Relaxed structures: Pm-3m BaMoO3(100) on Fm-3m Ca(100)

1 cell of BaMoO3(100) on 1 of Ca(100), with [001] along [011]; the film is strained by −2.5% and −2.5% in the plane and +2.2% along its normal. The learned potential PET-MAD placed the film on the substrate, for up to three pairs of terminations. DFT then relaxed up to 6 Å on each side of the interface, with the rest of the substrate held and the rest of the film rigid, and the same atoms of each slab alone.

The interface (3 Ba, 5 Ca, 3 Mo and 9 O atoms), relaxed in r2SCAN+rVV10:
20
Lattice="3.928 0 0 0 3.928 0 0 0 35.84" pbc="T T F"
Ca 3.927 3.919 6.667
Ca 1.961 1.96 9.351
Ca 0 0 12.111
Ca 1.964 1.964 14.908
Ca 0.001 0 17.612
O 1.965 0 19.075
O 0.001 1.964 19.075
Mo 1.965 1.964 19.065
Ba 0.001 0 21.294
O 1.966 1.964 21.385
O 1.965 0.001 23.419
O 0.001 1.964 23.419
Mo 1.965 1.964 23.414
O 1.967 1.966 25.489
Ba 0 3.927 25.5
O 0.003 1.964 27.584
Mo 1.967 1.963 27.566
O 1.97 3.927 27.585
Ba 0.005 0 29.584
O 1.967 1.963 29.626

The strained slab of Pm-3m BaMoO3(100) alone (3 Ba, 3 Mo and 9 O atoms), relaxed in r2SCAN+rVV10:
15
Lattice="3.928 0 0 0 3.928 0 0 0 24" pbc="T T F"
O 3.914 1.962 6.826
O 1.95 3.926 6.826
Mo 1.95 1.962 6.906
Ba 3.914 3.926 8.795
O 1.95 1.962 8.899
Mo 1.95 1.962 10.965
O 3.914 1.962 10.955
O 1.949 3.926 10.955
O 1.95 1.964 13.005
Ba 3.911 3.925 13.017
Mo 1.951 1.961 15.082
O 3.915 1.961 15.101
O 1.953 3.924 15.101
O 1.951 1.961 17.142
Ba 3.916 3.925 17.1
